Relaxed structures: P-6m2 WC(10-10) on P41212 Ti5Si4(100)

10 cells of WC(10-10) on 1 of Ti5Si4(100), with [2-423] along [010]; the film is strained by +3.5% and −4.7% in the plane and +0.3% along its normal. The learned potential PET-MAD placed the film on the substrate, for up to three pairs of terminations. DFT then relaxed up to 6 Å on each side of the interface, with the rest of the substrate held and the rest of the film rigid, and the same atoms of each slab alone.

The interface (50 C, 32 Si, 40 Ti and 50 W atoms), relaxed in r2SCAN+rVV10:
172
Lattice="6.6787 0 0 0 12.1437 0 0 0 38.4" pbc="T T F"
Si 1.2 0.915 6.957
Ti 0.158 7.503 6.951
Ti 5.506 0.009 7.145
Si 2.875 11.45 7.253
Si 0.714 5.097 7.41
Ti 3.153 6.334 7.391
Si 4.474 3.959 7.908
Si 6.525 9.888 7.851
Ti 2.234 9.028 8.082
Ti 3.341 1.641 8.198
Si 4.798 8.106 8.283
Ti 0.015 2.584 8.434
Si 1.28 6.835 9.046
Ti 4.354 10.577 9.146
Ti 2.366 4.501 9.286
Ti 0.996 11.732 9.348
Ti 5.618 5.69 9.414
Si 5.285 0.762 9.567
Si 1.983 2.081 10.211
Ti 3.325 7.621 10.248
Ti 0.035 8.732 10.324
Ti 4.497 3.036 10.442
Si 2.432 10.032 10.627
Si 0.334 3.801 10.666
Si 5.715 11.185 11.216
Si 3.63 5.302 11.294
Ti 1.143 6.076 11.506
Ti 3.363 0.383 11.578
Ti 6.644 1.46 11.613
Si 5.293 7.026 11.687
Si 2.01 8.341 12.303
Ti 2.307 3.425 12.589
Ti 5.683 4.59 12.579
Ti 4.372 9.497 12.623
Ti 0.996 10.662 12.633
Si 4.669 2.269 12.909
Si 1.374 0.938 13.557
Ti 3.322 6.461 13.639
Ti 0.027 7.554 13.602
Ti 5.535 0 13.749
Si 3.037 11.377 13.936
Si 0.951 5.134 13.98
Si 4.266 3.997 14.53
Si 6.373 9.877 14.613
Ti 6.638 2.663 14.827
Ti 2.191 9.091 14.809
Ti 3.381 1.541 14.963
Si 4.718 8.163 15.024
Si 1.319 6.811 15.71
Ti 4.337 10.646 15.911
Ti 1.03 11.766 15.9
Ti 2.339 4.473 15.96
Ti 5.617 5.699 15.958
Si 5.399 0.836 16.295
Si 1.941 1.983 16.906
Ti 6.626 8.707 16.949
Ti 4.456 3.099 17.001
Ti 3.321 7.653 16.972
Si 0.291 3.745 17.152
Si 2.31 10.002 17.209
Si 5.796 11.235 17.833
Si 3.68 5.413 17.9
Ti 3.391 0.297 18.478
Ti 1.169 6.017 18.48
Ti 0.126 1.407 18.718
Si 5.288 7.145 18.845
Ti 2.121 3.543 18.941
Si 1.868 8.326 19.004
Ti 4.26 9.6 19
Ti 5.734 4.589 19.057
Ti 1.133 10.806 19.216
Si 4.481 2.489 19.33
C 6.402 6.3 20.395
C 2.75 11.19 20.403
C 6.602 0.157 20.527
C 1.076 2.612 20.533
C 2.384 5.095 20.497
C 3.774 1.39 20.6
C 1.088 8.889 20.649
C 3.79 7.62 20.656
C 5.068 3.841 20.778
C 5.128 9.92 20.815
W 1.757 6.933 21.346
W 1.809 0.804 21.351
W 5.84 2.001 21.436
W 0.463 4.485 21.393
W 4.401 5.717 21.382
W 5.767 8.132 21.44
W 4.486 11.743 21.427
W 3.084 3.271 21.466
W 3.1 9.363 21.492
W 0.374 10.559 21.599
C 5.137 0.84 23.115
C 2.441 2.043 23.099
C 6.466 3.265 23.096
C 3.768 4.494 23.103
C 1.105 5.701 23.064
C 5.1 6.898 23.084
C 2.423 8.115 23.121
C 3.786 10.56 23.134
C 1.152 11.787 23.127
C 6.427 9.307 23.19
W 5.778 5.085 23.945
W 3.102 6.303 23.95
W 3.116 0.232 23.963
W 0.449 1.443 23.966
W 4.451 2.658 23.958
W 1.772 3.875 23.953
W 0.442 7.5 23.959
W 4.443 8.721 23.976
W 1.779 9.94 23.988
W 5.771 11.161 23.997
C 6.45 0.226 25.642
C 3.779 1.441 25.642
C 1.107 2.655 25.642
C 5.115 3.869 25.642
C 2.443 5.084 25.642
C 6.45 6.298 25.642
C 3.779 7.513 25.642
C 1.107 8.727 25.642
C 5.115 9.941 25.642
C 2.443 11.156 25.642
W 1.773 0.836 26.491
W 5.78 2.05 26.491
W 3.109 3.265 26.491
W 0.437 4.479 26.491
W 4.445 5.693 26.491
W 1.773 6.908 26.491
W 5.78 8.122 26.491
W 3.109 9.336 26.491
W 0.437 10.551 26.491
W 4.445 11.765 26.491
C 5.11 0.834 28.164
C 2.438 2.048 28.164
C 6.446 3.263 28.164
C 3.774 4.477 28.164
C 1.103 5.692 28.164
C 5.11 6.906 28.164
C 2.438 8.12 28.164
C 6.446 9.335 28.164
C 3.774 10.549 28.164
C 1.103 11.763 28.164
W 3.109 0.229 29.031
W 0.437 1.444 29.031
W 4.444 2.658 29.031
W 1.773 3.872 29.031
W 5.78 5.087 29.031
W 3.109 6.301 29.031
W 0.437 7.516 29.031
W 4.444 8.73 29.031
W 1.773 9.944 29.031
W 5.78 11.159 29.031
C 6.444 0.228 30.729
C 3.773 1.442 30.729
C 1.101 2.656 30.729
C 5.109 3.871 30.729
C 2.437 5.085 30.729
C 6.444 6.3 30.729
C 3.773 7.514 30.729
C 1.101 8.728 30.729
C 5.109 9.943 30.729
C 2.437 11.157 30.729
W 1.772 0.837 31.472
W 5.779 2.051 31.472
W 3.107 3.265 31.472
W 0.436 4.48 31.472
W 4.443 5.694 31.472
W 1.772 6.909 31.472
W 5.779 8.123 31.472
W 3.107 9.337 31.472
W 0.436 10.552 31.472
W 4.443 11.766 31.472

The strained slab of P-6m2 WC(10-10) alone (50 C and 50 W atoms), relaxed in r2SCAN+rVV10:
100
Lattice="6.6787 0 0 0 12.1437 0 0 0 24" pbc="T T F"
C 6.381 0.232 6.637
C 3.709 1.446 6.637
C 1.038 2.66 6.637
C 5.045 3.875 6.637
C 2.374 5.089 6.637
C 6.381 6.304 6.637
C 3.709 7.518 6.637
C 1.038 8.732 6.637
C 5.045 9.947 6.637
C 2.374 11.161 6.637
W 1.706 0.839 7.275
W 5.713 2.054 7.275
W 3.042 3.268 7.275
W 0.37 4.482 7.275
W 4.378 5.697 7.275
W 1.706 6.911 7.275
W 5.713 8.125 7.275
W 3.042 9.34 7.275
W 0.37 10.554 7.275
W 4.377 11.769 7.275
C 5.045 0.839 8.983
C 2.374 2.053 8.983
C 6.381 3.268 8.983
C 3.71 4.482 8.983
C 1.038 5.696 8.983
C 5.045 6.911 8.983
C 2.374 8.125 8.983
C 6.381 9.34 8.983
C 3.71 10.554 8.983
C 1.038 11.768 8.983
W 3.042 0.232 9.827
W 0.37 1.446 9.827
W 4.378 2.66 9.827
W 1.706 3.875 9.827
W 5.713 5.089 9.827
W 3.042 6.304 9.827
W 0.37 7.518 9.827
W 4.378 8.732 9.827
W 1.706 9.947 9.827
W 5.713 11.161 9.827
C 6.382 0.231 11.504
C 3.711 1.445 11.504
C 1.039 2.66 11.504
C 5.046 3.874 11.504
C 2.375 5.088 11.504
C 6.382 6.303 11.504
C 3.711 7.517 11.504
C 1.039 8.732 11.504
C 5.046 9.946 11.504
C 2.375 11.16 11.504
W 1.705 0.841 12.353
W 5.712 2.055 12.353
W 3.041 3.269 12.353
W 0.369 4.484 12.353
W 4.376 5.698 12.353
W 1.705 6.912 12.353
W 5.712 8.127 12.353
W 3.041 9.341 12.353
W 0.369 10.556 12.353
W 4.376 11.77 12.353
C 5.042 0.839 14.026
C 2.37 2.053 14.026
C 6.378 3.267 14.026
C 3.706 4.482 14.026
C 1.034 5.696 14.026
C 5.042 6.911 14.026
C 2.37 8.125 14.026
C 6.378 9.339 14.026
C 3.706 10.554 14.026
C 1.034 11.768 14.026
W 3.041 0.234 14.893
W 0.369 1.448 14.893
W 4.376 2.663 14.893
W 1.705 3.877 14.893
W 5.712 5.091 14.893
W 3.041 6.306 14.893
W 0.369 7.52 14.893
W 4.376 8.734 14.893
W 1.705 9.949 14.893
W 5.712 11.163 14.893
C 6.376 0.232 16.591
C 3.704 1.447 16.591
C 1.033 2.661 16.591
C 5.04 3.876 16.591
C 2.369 5.09 16.591
C 6.376 6.304 16.591
C 3.704 7.519 16.591
C 1.033 8.733 16.591
C 5.04 9.947 16.591
C 2.369 11.162 16.591
W 1.703 0.841 17.334
W 5.71 2.056 17.334
W 3.039 3.27 17.334
W 0.367 4.484 17.334
W 4.375 5.699 17.334
W 1.703 6.913 17.334
W 5.71 8.128 17.334
W 3.039 9.342 17.334
W 0.367 10.556 17.334
W 4.375 11.771 17.334

The interface (50 C, 32 Si, 40 Ti and 50 W atoms), relaxed in r2SCAN+rVV10:
172
Lattice="6.6787 0 0 0 12.1437 0 0 0 38.4" pbc="T T F"
Si 2.257 8.239 6.883
Ti 5.402 4.956 7.227
Ti 1.026 10.453 7.175
Si 4.878 2.488 7.486
Ti 4.406 9.477 7.497
Ti 2.478 3.52 7.597
Si 1.298 0.906 7.978
Ti 0.103 7.576 8.083
Ti 5.566 0.028 8.268
Si 3.031 11.422 8.429
Ti 3.235 6.403 8.458
Si 0.788 5.107 8.58
Si 4.347 4.016 9.249
Si 6.41 9.899 9.173
Ti 2.215 9.111 9.4
Ti 3.373 1.607 9.454
Ti 0.018 2.635 9.522
Si 4.786 8.125 9.612
Si 1.301 6.857 10.223
Ti 2.309 4.519 10.547
Ti 4.339 10.59 10.457
Ti 1.05 11.768 10.47
Ti 5.646 5.693 10.608
Si 5.34 0.772 10.785
Si 1.981 2.09 11.449
Ti 3.308 7.629 11.51
Ti 0.037 8.735 11.566
Ti 4.495 3.03 11.683
Si 0.307 3.797 11.87
Si 2.407 10.062 11.886
Si 3.642 5.305 12.516
Si 5.728 11.206 12.472
Ti 1.143 6.072 12.702
Ti 3.357 0.39 12.813
Ti 6.652 1.482 12.85
Si 5.304 7.01 12.895
Si 2.01 8.341 13.543
Ti 2.307 3.425 13.829
Ti 5.683 4.59 13.818
Ti 4.372 9.497 13.863
Ti 0.996 10.662 13.873
Si 4.669 2.269 14.148
Si 1.405 0.954 14.744
Ti 3.338 6.47 14.891
Ti 6.66 7.56 14.89
Ti 5.538 12.135 14.951
Si 0.966 5.164 15.198
Si 3.05 11.362 15.157
Si 4.307 3.959 15.819
Si 6.311 9.852 15.871
Ti 3.425 1.542 16.129
Ti 0.014 2.653 16.108
Ti 2.159 9.159 16.114
Si 4.616 8.145 16.454
Si 1.354 6.943 16.904
Ti 1.062 11.748 16.959
Ti 5.752 5.65 17.066
Ti 2.37 4.632 17.163
Ti 4.266 10.581 17.175
Si 5.396 0.734 17.379
Si 2.057 2.336 17.928
Ti 6.59 8.87 18.397
Ti 4.606 2.74 18.748
Si 0.325 3.75 18.724
Ti 3.004 7.877 18.726
Si 2.185 10.23 18.923
Ti 3.224 0.344 19.021
Ti 0.359 1.22 19.168
Ti 1.046 5.997 19.21
Si 5.665 11.213 19.233
Si 3.466 4.793 19.353
Si 5.246 6.748 19.358
C 5.777 2.063 20.63
C 5.851 8.099 20.603
C 3.088 9.296 20.558
C 1.815 0.837 20.676
C 3.228 3.296 20.692
C 0.501 4.491 20.66
C 1.945 6.928 20.709
C 0.382 10.504 20.689
C 4.454 11.745 20.696
C 4.462 5.663 20.776
W 1.129 8.701 21.444
W 6.458 0.201 21.543
W 3.816 1.451 21.512
W 1.155 2.654 21.509
W 3.793 7.531 21.53
W 5.124 9.902 21.493
W 2.456 11.139 21.476
W 5.162 3.841 21.553
W 2.46 5.077 21.589
W 6.463 6.267 21.581
C 3.124 0.21 23.181
C 0.463 1.434 23.186
C 4.48 2.648 23.206
C 1.796 3.855 23.223
C 5.811 5.074 23.239
C 3.145 6.302 23.229
C 0.475 7.517 23.185
C 4.463 8.725 23.193
C 1.782 9.925 23.162
C 5.786 11.127 23.201
W 5.134 0.819 24.049
W 2.466 2.032 24.044
W 2.46 8.118 24.047
W 6.47 9.323 24.044
W 3.793 10.539 24.038
W 1.129 11.748 24.038
W 6.475 3.248 24.054
W 3.805 4.465 24.069
W 1.13 5.686 24.067
W 5.135 6.902 24.059
C 1.796 0.824 25.728
C 5.803 2.038 25.728
C 3.132 3.252 25.728
C 0.46 4.467 25.728
C 4.468 5.681 25.728
C 1.796 6.896 25.728
C 5.803 8.11 25.728
C 3.132 9.324 25.728
C 0.46 10.539 25.728
C 4.468 11.753 25.728
W 6.469 0.219 26.577
W 3.798 1.433 26.577
W 1.126 2.648 26.577
W 5.133 3.862 26.577
W 2.462 5.076 26.577
W 6.469 6.291 26.577
W 3.798 7.505 26.577
W 1.126 8.72 26.577
W 5.133 9.934 26.577
W 2.462 11.148 26.577
C 3.127 0.217 28.25
C 0.456 1.431 28.25
C 4.463 2.646 28.25
C 1.791 3.86 28.25
C 5.799 5.075 28.25
C 3.127 6.289 28.25
C 0.456 7.503 28.25
C 4.463 8.718 28.25
C 1.791 9.932 28.25
C 5.799 11.146 28.25
W 5.133 0.827 29.116
W 2.462 2.041 29.116
W 6.469 3.255 29.116
W 3.797 4.47 29.116
W 1.126 5.684 29.116
W 5.133 6.898 29.116
W 2.462 8.113 29.116
W 6.469 9.327 29.116
W 3.797 10.541 29.116
W 1.126 11.756 29.116
C 1.79 0.825 30.815
C 5.797 2.04 30.815
C 3.126 3.254 30.815
C 0.454 4.468 30.815
C 4.461 5.683 30.815
C 1.79 6.897 30.815
C 5.797 8.111 30.815
C 3.126 9.326 30.815
C 0.454 10.54 30.815
C 4.461 11.755 30.815
W 6.467 0.22 31.558
W 3.796 1.434 31.558
W 1.125 2.648 31.558
W 5.132 3.863 31.558
W 2.46 5.077 31.558
W 6.467 6.292 31.558
W 3.796 7.506 31.558
W 1.125 8.72 31.558
W 5.132 9.935 31.558
W 2.46 11.149 31.558

The interface (50 C, 32 Si, 40 Ti and 50 W atoms), relaxed in r2SCAN+rVV10:
172
Lattice="6.6787 0 0 0 12.1437 0 0 0 40.32" pbc="T T F"
Si 2.268 8.298 7.438
Ti 0.978 10.467 7.757
Ti 4.398 9.546 8.069
Si 1.228 0.859 8.615
Ti 0.143 7.575 8.633
Ti 5.533 12.141 8.86
Ti 3.13 6.457 9.018
Si 3.006 11.464 8.989
Si 0.703 5.126 9.169
Si 4.498 3.959 9.662
Si 6.402 9.874 9.757
Ti 3.345 1.679 9.973
Ti 2.21 9.108 9.961
Si 4.769 8.101 10.136
Ti 0.057 2.58 10.188
Si 1.281 6.831 10.785
Ti 2.377 4.502 11.014
Ti 4.329 10.581 11.009
Ti 1.023 11.731 11.065
Ti 5.619 5.692 11.172
Si 5.304 0.773 11.333
Si 1.991 2.087 11.987
Ti 3.302 7.623 12.058
Ti 0.037 8.726 12.133
Ti 4.506 3.037 12.212
Si 0.339 3.805 12.431
Si 2.413 10.052 12.449
Si 5.723 11.211 13.021
Si 3.627 5.296 13.063
Ti 1.143 6.072 13.255
Ti 3.357 0.39 13.365
Ti 6.652 1.482 13.402
Si 5.304 7.01 13.447
Si 2.01 8.341 14.095
Ti 2.307 3.425 14.38
Ti 5.683 4.59 14.37
Ti 4.372 9.497 14.415
Ti 0.996 10.662 14.425
Si 4.669 2.269 14.7
Si 1.374 0.938 15.349
Ti 3.302 6.491 15.447
Ti 6.669 7.572 15.456
Ti 5.538 12.136 15.548
Si 0.928 5.184 15.755
Si 3.059 11.341 15.797
Si 4.25 4.036 16.259
Ti 6.608 2.68 16.486
Si 6.333 9.881 16.465
Ti 3.411 1.539 16.681
Ti 2.163 9.107 16.659
Si 4.642 8.178 16.926
Ti 2.313 4.463 17.637
Si 1.317 6.846 17.558
Ti 1.069 11.762 17.613
Ti 5.594 5.745 17.73
Ti 4.355 10.622 17.974
Si 5.447 0.806 18.064
Si 1.914 1.926 18.535
Ti 4.439 3.066 18.635
Si 0.274 3.715 18.748
Ti 6.567 8.658 18.793
Ti 3.204 7.83 19.008
Si 2.098 10.102 19.226
Si 3.604 5.362 19.576
Ti 1.089 6.056 20.143
Ti 3.156 0.138 20.216
Ti 0.105 1.335 20.288
Ti 2.074 3.479 20.499
Si 5.155 6.957 20.469
Si 5.424 10.806 20.472
Ti 5.72 4.457 20.622
Si 4.402 2.376 20.883
C 6.403 12.135 21.875
C 1.023 2.471 22.008
C 2.383 4.947 21.998
C 6.41 6.082 21.984
C 3.871 7.387 21.98
C 2.477 11.016 21.983
C 3.709 1.228 22.116
C 5.17 9.785 22.091
C 1.125 8.499 22.157
C 5.038 3.66 22.313
W 1.746 0.642 22.814
W 3.12 9.15 22.788
W 0.456 10.357 22.814
W 5.785 1.831 22.929
W 0.449 4.303 22.921
W 4.416 5.534 22.891
W 1.792 6.727 22.873
W 5.826 7.951 22.855
W 4.412 11.566 22.861
W 3.052 3.107 22.974
C 5.122 6.74 24.532
C 2.468 7.964 24.526
C 6.464 9.169 24.539
C 3.773 10.365 24.52
C 1.103 11.577 24.505
C 5.103 0.638 24.558
C 2.415 1.855 24.572
C 6.444 3.078 24.585
C 3.758 4.318 24.598
C 1.097 5.526 24.564
W 3.1 0.039 25.395
W 0.435 1.25 25.406
W 4.438 2.473 25.416
W 1.759 3.695 25.423
W 5.771 4.916 25.409
W 3.1 6.136 25.408
W 0.438 7.346 25.393
W 4.444 8.555 25.384
W 1.773 9.767 25.379
W 5.782 10.969 25.392
C 6.444 0.049 27.077
C 3.773 1.263 27.077
C 1.101 2.477 27.077
C 5.109 3.692 27.077
C 2.437 4.906 27.077
C 6.444 6.121 27.077
C 3.773 7.335 27.077
C 1.101 8.549 27.077
C 5.109 9.764 27.077
C 2.437 10.978 27.077
W 1.767 0.658 27.926
W 5.774 1.873 27.926
W 3.103 3.087 27.926
W 0.431 4.301 27.926
W 4.439 5.516 27.926
W 1.767 6.73 27.926
W 5.774 7.945 27.926
W 3.103 9.159 27.926
W 0.431 10.373 27.926
W 4.439 11.588 27.926
C 5.104 0.656 29.599
C 2.433 1.871 29.599
C 6.44 3.085 29.599
C 3.768 4.3 29.599
C 1.097 5.514 29.599
C 5.104 6.728 29.599
C 2.433 7.943 29.599
C 6.44 9.157 29.599
C 3.768 10.371 29.599
C 1.097 11.586 29.599
W 3.103 0.052 30.465
W 0.431 1.266 30.465
W 4.439 2.48 30.465
W 1.767 3.695 30.465
W 5.774 4.909 30.465
W 3.103 6.123 30.465
W 0.431 7.338 30.465
W 4.439 8.552 30.465
W 1.767 9.767 30.465
W 5.774 10.981 30.465
C 6.438 0.05 32.163
C 3.767 1.264 32.163
C 1.095 2.479 32.163
C 5.103 3.693 32.163
C 2.431 4.908 32.163
C 6.438 6.122 32.163
C 3.767 7.336 32.163
C 1.095 8.551 32.163
C 5.103 9.765 32.163
C 2.431 10.979 32.163
W 1.766 0.659 32.907
W 5.773 1.873 32.907
W 3.101 3.088 32.907
W 0.43 4.302 32.907
W 4.437 5.516 32.907
W 1.766 6.731 32.907
W 5.773 7.945 32.907
W 3.101 9.16 32.907
W 0.43 10.374 32.907
W 4.437 11.588 32.907
